Relaxed crystal structures

BeSe (P63/mmc), relaxed in r2SCAN:
{"group": "P6_3/mmc", "cell": {"a": 3.514, "c": 5.549}, "sites": [["Be", "2a", 0, 0, 0], ["Se", "2c", "1/3", "2/3", 0.25]]}

Cs2Se (Fm-3m), relaxed in r2SCAN:
{"group": "Fm-3m", "cell": {"a": 8.444}, "sites": [["Cs", "8c", 0.25, 0.25, 0.25], ["Se", "4a", 0, 0, 0]]}

CsKSe (Pnma), relaxed in r2SCAN:
{"group": "Pnma", "cell": {"a": 8.908, "b": 5.364, "c": 9.74}, "sites": [["Cs", "4c", 0.0165, 0.25, 0.8171], ["K", "4c", 0.1477, 0.25, 0.4229], ["Se", "4c", 0.2773, 0.25, 0.1054]]}

Na2Se (Fm-3m), relaxed in SCAN:
{"group": "Fm-3m", "cell": {"a": 6.735}, "sites": [["Na", "8c", 0.25, 0.25, 0.25], ["Se", "4a", 0, 0, 0]]}

Cs2Se (Pnma), relaxed in r2SCAN:
{"group": "Pnma", "cell": {"a": 8.908, "b": 5.556, "c": 10.868}, "sites": [["Cs", "4c", 0.0262, 0.25, 0.8257], ["Cs", "4c", 0.1475, 0.25, 0.4261], ["Se", "4c", 0.2445, 0.25, 0.111]]}

Cs5Se2I (I4/mcm), relaxed in r2SCAN:
{"group": "I4/mcm", "cell": {"a": 9.944, "c": 15.718}, "sites": [["Cs", "4c", 0, 0, 0], ["Cs", "16l", 0.145, 0.645, 0.1295], ["Se", "8h", 0.3423, 0.8423, 0], ["I", "4a", 0, 0, 0.25]]}

Rb2Se (Fm-3m), relaxed in LAK:
{"group": "Fm-3m", "cell": {"a": 8.034}, "sites": [["Rb", "8c", 0.25, 0.25, 0.25], ["Se", "4a", 0, 0, 0]]}

CsAlSe2 (C2/c), relaxed in SCAN:
{"group": "C2/c", "cell": {"a": 7.762, "b": 12.721, "c": 6.036, "beta": 112.73}, "sites": [["Cs", "4e", 0, 0.3571, 0.25], ["Al", "4e", 0, -0.0024, 0.25], ["Se", "8f", 0.1834, 0.1027, 0.0954]]}

Cs8TeSe3 (Pm-3m), relaxed in r2SCAN:
{"group": "Pm-3m", "cell": {"a": 8.573}, "sites": [["Cs", "8g", 0.2564, 0.2564, 0.2564], ["Se", "3c", 0, 0.5, 0.5], ["Te", "1a", 0, 0, 0]]}

Cs8TeSe3 (Pm), relaxed in r2SCAN:
{"group": "Pm", "cell": {"a": 9.052, "b": 5.631, "c": 11.041, "beta": 90.4}, "sites": [["Cs", "1a", 0.026, 0, 0.826], ["Cs", "1b", 0.4799, 0.5, 0.3359], ["Cs", "1b", 0.9697, 0.5, 0.1857], ["Cs", "1a", 0.5305, 0, 0.6743], ["Cs", "1a", 0.1465, 0, 0.4442], ["Cs", "1b", 0.3701, 0.5, 0.9206], ["Cs", "1b", 0.8586, 0.5, 0.5801], ["Cs", "1a", 0.6712, 0, 0.0799], ["Te", "1a", 0.2531, 0, 0.1209], ["Se", "1b", 0.2605, 0.5, 0.6157], ["Se", "1b", 0.7652, 0.5, 0.8927], ["Se", "1a", 0.7517, 0, 0.3986]]}

Cs8TeSe3 (I4/mmm), relaxed in r2SCAN:
{"group": "I4/mmm", "cell": {"a": 8.577, "c": 17.129}, "sites": [["Cs", "16m", 0.2574, 0.2574, 0.1282], ["Te", "2a", 0, 0, 0], ["Se", "2b", 0, 0, 0.5], ["Se", "4d", 0, 0.5, 0.25]]}
